Relaxed point defects in B4C (Cm)

Each is one defect in a periodic cell, named by the atoms that it adds and removes. Nearby atoms may have rearranged, and its site needn't be the most stable one. Unless it was free, the lattice is the bulk crystal's, which may come from another functional.

Fe in place of one C atom (B96C23Fe, charge -2), loosely relaxed in r2SCAN:
120
Lattice="-4.8624 0 8.8413 -8.7532 -5.5942 -0.0008 8.7532 -5.5942 0.0008" pbc="T T T"
B -4.346 -8.402 0.001
B 4.375 -8.383 0.014
B -0.009 -5.608 0.024
C 1.725 -5.603 0.003
B 0.976 -1.485 0.381
B 0.88 -9.774 0.513
B -3.469 -6.97 0.531
B 5.257 -6.955 0.532
B -3.501 -4.236 0.539
B 0.864 -4.17 0.541
B 5.262 -4.242 0.538
B 0.865 -7.051 0.557
B -6.283 -6.517 1.238
B -0.498 -1.036 1.238
B -6.352 -4.703 1.316
B -1.974 -1.94 1.311
B -0.558 -10.356 1.383
B -1.981 -9.322 1.365
B -4.899 -7.494 1.404
B -1.972 -7.516 1.361
B 3.812 -7.475 1.446
B 2.361 -6.51 1.385
B -0.579 -4.695 1.448
B 2.354 -4.693 1.38
B -4.94 -3.695 1.436
B -1.996 -3.715 1.362
B 3.806 -3.708 1.437
B -0.572 -6.517 1.455
B 1.132 -1.569 2.086
B 0.896 -7.075 2.327
B -3.414 -6.977 2.278
B 5.343 -6.964 2.278
B -7.796 -4.231 2.264
B -3.427 -4.21 2.286
B 5.318 -4.22 2.287
B 0.881 -4.145 2.336
B -8.575 -5.895 2.564
B -6.87 -5.668 2.707
B -2.543 -8.387 2.82
B 1.79 -5.603 2.813
B -2.525 -2.784 2.815
B -4.353 -8.39 2.901
B 0.006 -5.606 2.924
B -4.344 -2.792 2.904
C 0.969 -8.473 3.146
C -3.299 -5.594 3.104
C 5.428 -5.59 3.099
C 1.007 -2.747 3.106
B -4.638 -5.61 3.585
B 4.095 -5.596 3.589
B -0.305 -2.053 3.696
B -0.343 -8.87 3.817
C -1.683 -8.318 4.139
C -5.988 -5.617 4.062
C 2.756 -5.592 4.099
Fe -9.288 -5.459 4.129
C -1.612 -2.765 4.104
C -5.086 -8.387 4.397
B -2.429 -5.562 4.436
C -0.706 -5.582 4.407
B -6.841 -2.824 4.412
C -5.09 -2.796 4.387
B 1.905 -2.779 4.402
B -2.494 -11.158 4.485
B -5.945 -6.966 4.95
B -1.57 -6.993 4.945
B 2.796 -6.967 4.941
B -5.952 -4.244 4.933
B 2.802 -4.214 4.94
B -1.533 -4.115 4.913
B -1.683 -9.657 5.004
B -1.632 -1.427 4.963
B -4.44 -3.699 5.747
B -4.45 -9.28 5.787
B -4.431 -7.481 5.776
B -8.801 -6.48 5.795
B -0.062 -6.486 5.769
B -0.054 -4.684 5.759
B -8.812 -4.637 5.835
B -4.448 -1.9 5.771
B -3.053 -10.256 5.897
B -7.386 -7.479 5.889
B 1.362 -7.484 5.855
B -3.006 -6.471 5.872
B -2.994 -4.655 5.851
B -7.377 -3.69 5.893
B 1.362 -3.694 5.852
B -3.039 -0.904 5.888
B -1.513 -9.732 6.73
B -5.868 -6.969 6.704
B -1.494 -6.993 6.704
B 2.874 -6.979 6.684
B -5.864 -4.23 6.69
B -1.477 -4.153 6.686
B 2.875 -4.21 6.681
B -1.489 -1.409 6.701
B -4.998 -8.389 7.22
B -9.372 -5.575 7.241
B -0.615 -5.58 7.215
B -4.996 -2.813 7.194
B -6.778 -8.399 7.335
B -11.155 -5.572 7.317
B -2.411 -5.579 7.343
B -6.779 -2.799 7.332
C -5.74 -5.596 7.532
C 3.017 -5.594 7.481
C -1.303 -2.789 7.527
C -1.365 -8.352 7.555
B -2.664 -2.838 7.902
B -2.71 -8.403 7.997
B -7.096 -5.598 7.979
B 1.681 -5.593 7.977
C -3.997 -2.866 8.424
C -4.049 -8.403 8.511
C -8.416 -5.598 8.534
C 0.349 -5.594 8.503
C -7.485 -8.404 8.829
C -11.847 -5.606 8.769
C -7.516 -2.813 8.816
B -4.833 -0.037 8.765

Fe in place of one C atom (B96C23Fe), loosely relaxed in r2SCAN:
120
Lattice="-4.8624 0 8.8413 -8.7532 -5.5942 -0.0008 8.7532 -5.5942 0.0008" pbc="T T T"
B -4.373 -8.383 0.007
B -4.373 -2.807 0.007
B 0.859 -9.753 0.499
B 0.873 -7.031 0.513
B 5.242 -6.958 0.53
B 0.871 -4.157 0.513
B 5.246 -4.23 0.529
B 0.86 -1.435 0.498
B -3.515 -6.94 0.552
B -3.516 -4.249 0.552
B -2.007 -9.277 1.343
B -6.384 -6.502 1.319
B 2.382 -6.496 1.335
B -6.385 -4.69 1.318
B 2.382 -4.695 1.334
B -2.007 -1.914 1.341
B -0.591 -10.274 1.408
B -4.961 -7.479 1.435
B -2.021 -7.466 1.372
B 3.801 -7.483 1.427
B -0.576 -6.499 1.427
B -0.577 -4.688 1.424
B -4.961 -3.708 1.438
B -2.021 -3.724 1.374
B 3.803 -3.704 1.43
B -0.59 -0.915 1.41
B 0.922 -9.758 2.236
B 0.923 -1.43 2.235
B 0.945 -7.015 2.257
B 5.319 -6.971 2.272
B -3.497 -6.93 2.341
B -3.497 -4.257 2.341
B 0.943 -4.173 2.257
B 5.321 -4.217 2.271
B -6.986 -5.594 2.698
B -2.572 -8.378 2.795
B 1.825 -5.593 2.779
B -2.573 -2.809 2.796
B -4.359 -8.403 2.903
B -8.746 -5.595 2.873
B 0.04 -5.595 2.89
B -4.361 -2.786 2.903
C 1.069 -8.39 3.075
C 5.457 -5.594 3.095
C 1.069 -2.799 3.076
C -3.421 -5.592 3.196
B -0.274 -8.397 3.552
B 4.111 -5.594 3.556
B -0.275 -2.791 3.551
B -5.985 -5.593 3.923
C -1.604 -8.393 4.077
C 2.773 -5.594 4.074
C -1.605 -2.795 4.077
C -5.078 -8.47 4.385
B 1.939 -8.371 4.389
B -11.175 -5.595 4.411
C -9.449 -5.593 4.378
B -2.415 -5.596 4.37
C -0.664 -5.593 4.383
B 1.939 -2.819 4.39
C -5.079 -2.717 4.385
B -1.549 -9.751 4.939
B -5.878 -7.075 4.93
B -1.514 -7.028 4.928
B 2.821 -6.936 4.937
B 2.824 -4.252 4.936
B -1.516 -4.161 4.929
B -5.878 -4.114 4.931
B -1.547 -1.438 4.938
Fe -4.569 -5.593 4.984
B -4.419 -7.548 5.746
B -8.789 -6.494 5.75
B -8.79 -4.697 5.748
B -2.983 -10.289 5.849
B -4.408 -9.327 5.768
B -7.364 -7.483 5.829
B 1.383 -7.484 5.848
B -0.026 -6.494 5.759
B -0.025 -4.698 5.756
B -7.365 -3.705 5.831
B -4.421 -3.641 5.752
B -4.41 -1.863 5.769
B -2.909 -6.502 5.867
B -2.909 -4.689 5.868
B 1.385 -3.703 5.85
B -2.983 -0.898 5.851
B -1.469 -9.769 6.687
B -5.87 -7.003 6.696
B -1.451 -7.035 6.691
B 2.888 -6.963 6.689
B -5.871 -4.182 6.695
B -1.451 -4.155 6.693
B 2.893 -4.225 6.687
B -1.468 -1.421 6.686
B -4.976 -8.405 7.21
B -9.345 -5.594 7.204
B -0.589 -5.595 7.22
B -4.977 -2.781 7.21
B -6.783 -8.398 7.335
B -11.146 -5.595 7.314
B -2.361 -5.595 7.34
B -6.782 -2.79 7.337
C -1.34 -8.4 7.518
C -5.718 -5.593 7.486
C 3.01 -5.591 7.506
C -1.342 -2.79 7.518
B -2.684 -8.4 7.997
B -7.065 -5.592 7.982
B 1.68 -5.592 8.007
B -2.684 -2.787 7.999
C -4.029 -8.39 8.49
C -8.401 -5.593 8.503
C 0.346 -5.595 8.512
C -4.03 -2.797 8.49
C -7.513 -8.383 8.826
C -11.888 -5.593 8.792
B -4.863 -5.595 8.826
C -3.122 -5.594 8.809
B 3.879 -5.595 8.821
C -7.512 -2.803 8.829

Fe in place of one C atom (B96C23Fe, charge +2, atomic moments summing to 2 μB), loosely relaxed in r2SCAN:
120
Lattice="-4.8624 0 8.8413 -8.7532 -5.5942 -0.0008 8.7532 -5.5942 0.0008" pbc="T T T"
B -0.009 -5.594 0.003
B 0.83 -9.719 0.521
B -3.498 -6.976 0.488
B 0.864 -7.026 0.529
B 5.241 -6.96 0.529
B -3.505 -4.218 0.489
B 0.863 -4.161 0.529
B 5.247 -4.232 0.523
B 0.831 -1.467 0.52
B -2.01 -9.277 1.346
B -6.458 -6.508 1.333
B 2.366 -6.492 1.349
B -6.459 -4.681 1.335
B 2.369 -4.703 1.345
B -2.01 -1.917 1.344
B -0.592 -10.271 1.44
B -4.939 -7.539 1.421
B -1.995 -7.476 1.356
B 3.786 -7.46 1.439
B -0.573 -6.495 1.446
B -0.572 -4.69 1.445
B -1.995 -3.716 1.359
B 3.787 -3.729 1.432
B -4.941 -3.65 1.434
B -0.594 -0.913 1.442
B -3.484 -7.054 2.25
B 0.902 -9.741 2.276
B 0.939 -7.015 2.28
B 5.318 -6.954 2.282
B 0.942 -4.172 2.28
B 5.315 -4.235 2.278
B -3.483 -4.135 2.254
B 0.902 -1.444 2.276
Fe -4.886 -5.594 2.386
B -2.555 -8.403 2.823
B -6.996 -5.592 2.834
B 1.821 -5.594 2.799
B -2.552 -2.785 2.823
B -4.363 -8.446 2.925
B -8.772 -5.594 2.917
B 0.035 -5.593 2.925
B -4.359 -2.743 2.931
C 1.072 -8.387 3.106
C 5.444 -5.594 3.102
C 1.072 -2.8 3.104
B -3.17 -5.604 3.165
B -0.265 -8.373 3.599
B 4.104 -5.593 3.602
B -0.264 -2.812 3.599
C -1.609 -8.387 4.095
C -6.009 -5.594 4.059
C 2.763 -5.592 4.09
C -1.606 -2.796 4.097
B -6.802 -8.389 4.418
C -5.079 -8.393 4.394
C -9.469 -5.592 4.401
C -0.655 -5.589 4.433
B 6.313 -5.595 4.429
B -6.803 -2.8 4.42
C -5.08 -2.791 4.396
B -2.333 -5.589 4.501
B -5.892 -6.94 4.906
B -5.886 -4.245 4.908
B 2.818 -4.232 4.949
B -1.564 -9.751 4.952
B -1.525 -7.046 4.979
B 2.814 -6.953 4.95
B -1.523 -4.14 4.981
B -1.561 -1.434 4.953
B -4.423 -9.286 5.766
B -7.366 -7.461 5.835
B -4.412 -7.478 5.755
B -8.803 -6.494 5.762
B -0.025 -6.499 5.792
B -8.802 -4.694 5.759
B -0.024 -4.687 5.791
B -7.365 -3.724 5.839
B -4.411 -3.708 5.76
B -4.425 -1.901 5.763
B -3.006 -10.276 5.857
B 1.384 -7.492 5.858
B -2.989 -6.501 5.864
B -2.989 -4.681 5.867
B 1.386 -3.693 5.86
B -3.007 -0.908 5.86
B -1.488 -9.763 6.695
B -5.85 -6.956 6.68
B -1.473 -7.014 6.712
B 2.893 -6.972 6.694
B -5.85 -4.23 6.681
B -1.473 -4.172 6.715
B 2.899 -4.212 6.692
B -1.487 -1.421 6.696
B -4.987 -8.38 7.204
B -9.365 -5.592 7.206
B -0.601 -5.594 7.233
B -4.988 -2.804 7.205
B -6.775 -8.379 7.313
B -11.161 -5.592 7.325
B -2.406 -5.592 7.341
B -6.774 -2.808 7.318
C -1.363 -8.392 7.52
C -5.727 -5.593 7.516
C 3.019 -5.589 7.516
C -1.364 -2.793 7.519
B -2.714 -8.373 7.972
B -7.076 -5.593 7.971
B 1.674 -5.6 7.982
B -2.716 -2.815 7.97
C -4.048 -8.378 8.5
C -8.417 -5.595 8.501
C 0.347 -5.601 8.522
C -4.048 -2.807 8.5
C -7.511 -8.387 8.804
B -0.498 -8.38 8.822
C -11.913 -5.594 8.809
C -3.139 -5.594 8.823
B 3.873 -5.593 8.835
C -7.511 -2.802 8.809
B -0.495 -2.81 8.819

Fe in place of one C atom (B96C23Fe, charge -4), loosely relaxed in r2SCAN:
120
Lattice="-4.8624 0 8.8413 -8.7532 -5.5942 -0.0008 8.7532 -5.5942 0.0008" pbc="T T T"
B -4.357 -8.408 0.023
B -0.041 -5.592 0.025
B -4.356 -2.781 0.022
B 0.93 -9.744 0.423
B 0.931 -1.44 0.424
B 0.857 -7.032 0.546
B 5.262 -6.947 0.547
B 5.267 -4.237 0.546
B 0.858 -4.149 0.544
B -3.48 -6.966 0.565
B -3.477 -4.22 0.562
B -0.518 -10.262 1.257
B -1.968 -9.295 1.338
B -6.332 -6.504 1.279
B -6.331 -4.686 1.276
B -1.969 -1.893 1.336
B -0.518 -0.919 1.26
B -4.924 -7.497 1.429
B -1.98 -7.507 1.377
B 3.81 -7.471 1.449
B 2.349 -6.503 1.386
B 2.35 -4.684 1.383
B -4.924 -3.688 1.429
B -1.98 -3.682 1.38
B -0.581 -6.503 1.457
B -0.58 -4.676 1.454
B 3.811 -3.713 1.453
B 1.009 -9.742 2.147
B 1.011 -1.442 2.146
B 0.878 -7.072 2.338
B -3.419 -6.989 2.302
B 5.336 -6.958 2.293
B -3.419 -4.198 2.299
B 5.34 -4.228 2.293
B 0.878 -4.109 2.337
B -8.702 -5.592 2.559
B -6.923 -5.593 2.683
B -2.523 -8.411 2.842
B 1.782 -5.59 2.81
B -2.523 -2.773 2.84
B -4.345 -8.398 2.908
B 0.007 -5.59 2.923
B -4.346 -2.788 2.908
C 0.969 -8.486 3.11
C -3.312 -5.593 3.119
C 5.423 -5.591 3.117
C 0.97 -2.697 3.115
B -4.665 -5.593 3.575
B 4.093 -5.593 3.6
B -0.343 -9.161 3.747
B -0.342 -2.024 3.751
C -1.626 -8.388 4.13
C -6.017 -5.593 4.053
C 2.747 -5.593 4.098
C -1.625 -2.799 4.13
Fe -9.167 -5.592 4.301
C -5.093 -8.388 4.39
B 1.879 -8.43 4.4
B -2.418 -5.595 4.44
C -0.698 -5.593 4.405
C -5.089 -2.797 4.391
B 1.881 -2.76 4.4
B -11.164 -5.593 4.464
B -5.957 -6.958 4.94
B -1.531 -7.049 4.918
B 2.793 -6.982 4.931
B -5.953 -4.228 4.938
B 2.796 -4.206 4.932
B -1.533 -4.139 4.918
B -1.591 -9.731 5.005
B -1.591 -1.455 5.002
B -4.433 -9.288 5.771
B -4.429 -7.486 5.753
B -0.051 -6.498 5.764
B -0.051 -4.693 5.762
B -4.429 -3.704 5.755
B -4.433 -1.903 5.766
B -3.017 -10.273 5.883
B -7.374 -7.488 5.935
B 1.365 -7.496 5.853
B -8.785 -6.521 5.949
B -2.986 -6.504 5.859
B -8.785 -4.667 5.949
B -2.987 -4.683 5.856
B -7.374 -3.698 5.933
B 1.365 -3.69 5.856
B -3.018 -0.915 5.885
B -5.851 -6.966 6.695
B -1.475 -7.013 6.695
B 2.881 -6.98 6.668
B -5.851 -4.22 6.693
B -1.476 -4.174 6.695
B 2.882 -4.208 6.67
B -1.496 -9.751 6.759
B -1.498 -1.438 6.76
B -4.984 -8.384 7.199
B -0.607 -5.593 7.212
B -4.983 -2.801 7.199
B -6.758 -8.404 7.342
B -11.154 -5.594 7.328
B -9.386 -5.591 7.327
B -2.408 -5.593 7.336
B -6.76 -2.786 7.339
C 3.02 -5.595 7.448
C -5.773 -5.593 7.526
C -1.33 -8.349 7.567
C -1.325 -2.84 7.566
B -7.176 -5.599 7.884
B -2.679 -2.771 7.942
B -2.683 -8.403 7.95
B 1.696 -5.591 7.984
C -4.019 -8.354 8.458
C 0.36 -5.591 8.505
C -4.016 -2.825 8.456
C -8.423 -5.594 8.605
C -11.857 -5.591 8.746
B 3.932 -5.593 8.725
C -7.494 -8.389 8.836
C -3.15 -5.591 8.839
C -7.496 -2.798 8.833

Fe in place of one C atom (B96C23Fe, charge -3, atomic moments summing to 0.9 μB), loosely relaxed in r2SCAN:
120
Lattice="-4.8624 0 8.8413 -8.7532 -5.5942 -0.0008 8.7532 -5.5942 0.0008" pbc="T T T"
B -4.355 -8.405 0.017
B -0.016 -5.592 0.031
C 1.722 -5.591 0.009
B -4.357 -2.784 0.017
B 0.936 -9.741 0.425
B 0.941 -1.444 0.422
B 5.264 -6.947 0.544
B 5.268 -4.238 0.543
B -3.48 -6.965 0.554
B 0.863 -7.034 0.555
B -3.478 -4.221 0.553
B 0.862 -4.149 0.554
B -0.512 -10.259 1.274
B -1.965 -9.292 1.34
B -6.321 -6.507 1.273
B -6.323 -4.683 1.272
B -1.966 -1.898 1.337
B -0.509 -0.929 1.273
B -4.919 -7.495 1.425
B -1.979 -7.502 1.371
B 3.812 -7.472 1.448
B 2.354 -6.503 1.392
B 2.354 -4.683 1.39
B -4.92 -3.691 1.427
B -1.98 -3.687 1.374
B -0.576 -6.504 1.459
B -0.577 -4.679 1.457
B 3.814 -3.712 1.451
B 1.022 -9.738 2.15
B 1.029 -1.452 2.143
B 0.882 -7.07 2.342
B -3.419 -6.983 2.295
B 5.339 -6.962 2.29
B -3.418 -4.203 2.293
B 5.342 -4.224 2.29
B 0.879 -4.113 2.344
B -8.633 -5.601 2.544
B -6.901 -5.595 2.688
B -2.526 -8.399 2.832
B 1.785 -5.591 2.818
B -2.526 -2.783 2.831
B -4.344 -8.396 2.907
B 0.006 -5.593 2.929
B -4.345 -2.79 2.907
C 0.969 -8.484 3.119
C -3.308 -5.593 3.114
C 5.434 -5.592 3.114
C 0.967 -2.699 3.121
B -4.655 -5.593 3.579
B 4.099 -5.594 3.598
B -0.346 -9.094 3.768
B -0.35 -2.077 3.767
C -1.642 -8.365 4.13
C -6.007 -5.594 4.054
C 2.757 -5.593 4.1
C -1.64 -2.818 4.13
Fe -9.226 -5.586 4.253
C -5.091 -8.386 4.392
B 1.892 -8.426 4.401
B -2.427 -5.593 4.442
C -0.703 -5.592 4.411
C -5.089 -2.799 4.391
B 1.89 -2.763 4.401
B -11.222 -5.593 4.492
B -5.956 -6.955 4.941
B -1.543 -7.034 4.927
B 2.795 -6.978 4.935
B -5.951 -4.233 4.939
B -1.545 -4.151 4.927
B 2.798 -4.208 4.935
B -1.636 -9.7 4.993
B -1.63 -1.483 4.992
B -4.444 -9.283 5.778
B -4.434 -7.483 5.759
B -0.055 -6.496 5.768
B -0.055 -4.693 5.766
B -4.433 -3.706 5.759
B -4.442 -1.906 5.773
B -3.033 -10.265 5.892
B -7.376 -7.489 5.914
B 1.363 -7.494 5.852
B -8.792 -6.526 5.899
B -2.994 -6.501 5.866
B -8.791 -4.663 5.898
B -2.994 -4.685 5.863
B -7.375 -3.697 5.913
B 1.362 -3.692 5.854
B -3.032 -0.919 5.893
B -1.495 -9.751 6.739
B -5.861 -6.963 6.698
B -1.481 -7.012 6.699
B 2.876 -6.981 6.674
B -5.859 -4.223 6.696
B -1.481 -4.174 6.698
B 2.877 -4.207 6.675
B -1.496 -1.436 6.74
B -4.991 -8.379 7.204
B -0.61 -5.593 7.218
B -4.99 -2.806 7.202
B -6.768 -8.398 7.34
B -11.147 -5.594 7.321
B -9.374 -5.591 7.292
B -2.41 -5.593 7.345
B -6.769 -2.791 7.337
C -5.749 -5.593 7.536
C 3.019 -5.595 7.457
C -1.33 -8.365 7.556
C -1.328 -2.825 7.556
B -2.684 -8.375 7.956
B -7.114 -5.596 7.969
B 1.692 -5.592 7.98
B -2.682 -2.805 7.952
C -4.02 -8.352 8.462
C 0.359 -5.592 8.506
C -4.019 -2.83 8.458
C -8.414 -5.593 8.575
B 3.932 -5.594 8.735
C -7.493 -8.389 8.832
C -11.844 -5.591 8.751
C -7.495 -2.796 8.83

Fe in place of one C atom (B96C23Fe, charge -1, atomic moments summing to 2.7 μB), loosely relaxed in r2SCAN:
120
Lattice="-4.8624 0 8.8413 -8.7532 -5.5942 -0.0008 8.7532 -5.5942 0.0008" pbc="T T T"
B -0.006 -5.594 0.003
B 0.834 -9.735 0.528
B -3.486 -6.983 0.511
B 0.867 -7.026 0.531
B 5.246 -6.948 0.526
B -3.483 -4.205 0.509
B 0.864 -4.16 0.53
B 5.249 -4.24 0.526
B 0.838 -1.452 0.526
B -2.005 -9.3 1.344
B -6.44 -6.527 1.331
B 2.373 -6.49 1.35
B -6.441 -4.662 1.332
B 2.373 -4.698 1.347
B -2.005 -1.889 1.342
B -0.597 -10.28 1.427
B -4.943 -7.524 1.422
B -2.003 -7.493 1.355
B 3.799 -7.466 1.437
B -0.576 -6.5 1.442
B -0.577 -4.685 1.439
B -4.943 -3.663 1.423
B -2.002 -3.695 1.356
B 3.8 -3.719 1.439
B -0.596 -0.906 1.429
B 0.893 -9.759 2.278
B -3.426 -7.023 2.282
B 0.939 -7.015 2.28
B 5.326 -6.953 2.275
B -3.424 -4.163 2.28
B 0.937 -4.17 2.28
B 5.327 -4.234 2.275
B 0.896 -1.427 2.277
Fe -4.936 -5.594 2.37
B -2.554 -8.418 2.798
B 1.816 -5.592 2.797
B -2.554 -2.769 2.798
B -4.343 -8.415 2.915
B -8.76 -5.595 2.913
B -7.001 -5.591 2.876
B 0.023 -5.593 2.921
B -4.343 -2.772 2.914
C 1.069 -8.385 3.106
B -3.223 -5.592 3.127
C 5.453 -5.594 3.105
C 1.071 -2.8 3.106
B -0.27 -8.387 3.589
B 4.108 -5.593 3.578
B -0.268 -2.801 3.589
C -1.607 -8.395 4.095
C -5.998 -5.595 4.08
C 2.769 -5.592 4.084
C -1.607 -2.791 4.093
B -6.796 -8.381 4.422
C -5.069 -8.389 4.394
C -9.466 -5.593 4.404
C -0.686 -5.592 4.425
B -6.796 -2.808 4.421
C -5.069 -2.796 4.393
B -2.436 -0.001 4.43
B -2.394 -5.594 4.485
B 2.822 -6.959 4.945
B -5.911 -6.915 4.908
B -5.909 -4.274 4.906
B 2.825 -4.227 4.944
B -1.561 -9.753 4.956
B -1.543 -7.035 4.97
B -1.543 -4.153 4.97
B -1.557 -1.435 4.954
B -4.423 -9.287 5.768
B -7.365 -7.476 5.845
B -4.42 -7.484 5.754
B -8.801 -6.495 5.771
B -0.036 -6.499 5.784
B -8.801 -4.695 5.77
B -0.036 -4.69 5.782
B -7.366 -3.71 5.846
B -4.42 -3.706 5.756
B -4.425 -1.901 5.765
B -3.006 -10.28 5.859
B 1.384 -7.487 5.856
B -2.993 -6.504 5.869
B -2.993 -4.682 5.865
B 1.385 -3.7 5.859
B -3.005 -0.908 5.859
B -1.489 -9.766 6.702
B -5.859 -6.964 6.678
B -1.477 -7.015 6.708
B 2.895 -6.97 6.69
B -5.857 -4.224 6.676
B -1.478 -4.17 6.709
B 2.898 -4.217 6.689
B -1.488 -1.421 6.701
B -4.987 -8.383 7.202
B -9.366 -5.593 7.219
B -0.605 -5.593 7.223
B -4.989 -2.804 7.201
B -6.777 -8.395 7.316
B -11.172 -5.594 7.327
B -2.405 -5.593 7.335
B -6.779 -2.794 7.314
C -1.364 -8.391 7.526
C -5.729 -5.594 7.52
C 3.013 -5.593 7.512
C -1.363 -2.796 7.527
B -2.707 -8.389 8.007
B -7.073 -5.594 7.989
B 1.67 -5.597 7.982
B -2.707 -2.798 8.007
C -4.05 -8.382 8.502
C -8.41 -5.593 8.506
C 0.34 -5.594 8.509
C -4.052 -2.802 8.501
C -7.503 -8.407 8.803
B -0.484 -8.382 8.832
C -11.923 -5.591 8.806
C -3.132 -5.592 8.824
B 3.872 -5.594 8.835
C -7.503 -2.778 8.802
B -0.482 -2.806 8.833

Fe in place of one C atom (B96C23Fe, charge +1, atomic moments summing to 2.9 μB), loosely relaxed in r2SCAN:
120
Lattice="-4.8624 0 8.8413 -8.7532 -5.5942 -0.0008 8.7532 -5.5942 0.0008" pbc="T T T"
B -0.009 -5.594 0.002
B 0.825 -9.727 0.519
B -3.499 -6.978 0.511
B 0.867 -7.026 0.527
B 5.242 -6.951 0.528
B -3.501 -4.211 0.509
B 0.864 -4.16 0.527
B 5.248 -4.238 0.525
B 0.827 -1.459 0.519
B -2.008 -9.292 1.349
B -6.45 -6.532 1.327
B 2.371 -6.49 1.347
B -6.45 -4.657 1.327
B 2.371 -4.701 1.344
B -2.009 -1.898 1.347
B -0.596 -10.275 1.429
B -4.949 -7.534 1.419
B -1.997 -7.488 1.364
B 3.793 -7.459 1.437
B -0.573 -6.498 1.444
B -0.574 -4.688 1.442
B -4.95 -3.654 1.425
B -1.997 -3.7 1.365
B 3.795 -3.729 1.435
B -0.597 -0.91 1.431
B 0.895 -9.742 2.27
B -3.455 -7.05 2.288
B 0.941 -7.014 2.277
B 5.32 -6.95 2.277
B 0.941 -4.173 2.277
B 5.321 -4.238 2.276
B -3.454 -4.139 2.288
B 0.896 -1.443 2.27
Fe -4.916 -5.598 2.433
B -2.554 -8.421 2.812
B -7.018 -5.592 2.837
B 1.82 -5.592 2.796
B -2.554 -2.766 2.811
B -4.351 -8.438 2.92
B -8.773 -5.595 2.915
B 0.034 -5.594 2.921
B -4.352 -2.751 2.922
C 1.069 -8.385 3.104
B -3.14 -5.591 3.101
C 5.447 -5.594 3.107
C 1.069 -2.802 3.103
B -0.269 -8.379 3.596
B 4.106 -5.593 3.595
B -0.269 -2.807 3.595
C -1.608 -8.395 4.096
C -6.044 -5.593 4.076
C 2.765 -5.592 4.087
C -1.608 -2.79 4.096
B -6.802 -8.389 4.417
C -5.076 -8.395 4.391
C -9.468 -5.593 4.407
C -0.659 -5.59 4.427
B -6.803 -2.798 4.419
C -5.077 -2.789 4.392
B -2.438 -0.001 4.431
B -2.338 -5.594 4.478
B 2.816 -6.954 4.948
B -5.9 -6.942 4.909
B -5.894 -4.243 4.91
B 2.819 -4.231 4.947
B -1.561 -9.752 4.957
B -1.528 -7.044 4.973
B -1.528 -4.143 4.974
B -1.559 -1.435 4.957
B -4.414 -7.48 5.75
B -4.423 -9.286 5.764
B -7.368 -7.467 5.839
B -8.803 -6.495 5.77
B -0.029 -6.501 5.788
B -8.802 -4.695 5.768
B -0.029 -4.688 5.788
B -7.367 -3.719 5.842
B -4.413 -3.708 5.755
B -4.424 -1.902 5.762
B -3.004 -10.277 5.861
B 1.384 -7.489 5.857
B -2.987 -6.503 5.851
B -2.987 -4.683 5.852
B 1.386 -3.697 5.858
B -3.005 -0.907 5.863
B -1.487 -9.764 6.702
B -5.853 -6.958 6.68
B -1.474 -7.015 6.707
B 2.894 -6.971 6.692
B -5.852 -4.227 6.68
B -1.475 -4.173 6.709
B 2.899 -4.214 6.69
B -1.487 -1.422 6.702
B -4.986 -8.38 7.201
B -9.364 -5.593 7.218
B -0.604 -5.595 7.226
B -4.986 -2.804 7.202
B -6.775 -8.383 7.315
B -11.164 -5.593 7.331
B -2.409 -5.593 7.33
B -6.774 -2.804 7.319
C -1.361 -8.39 7.523
C -5.733 -5.593 7.516
C 3.017 -5.59 7.515
C -1.362 -2.797 7.523
B -2.711 -8.376 7.981
B -7.077 -5.593 7.987
B 1.672 -5.597 7.979
B -2.712 -2.811 7.98
C -4.048 -8.38 8.498
C -8.415 -5.594 8.517
C 0.345 -5.597 8.513
C -4.049 -2.805 8.498
C -7.511 -8.391 8.809
B -0.492 -8.377 8.828
C -11.909 -5.593 8.817
C -3.137 -5.592 8.819
B 3.872 -5.593 8.837
C -7.51 -2.795 8.812
B -0.489 -2.812 8.827
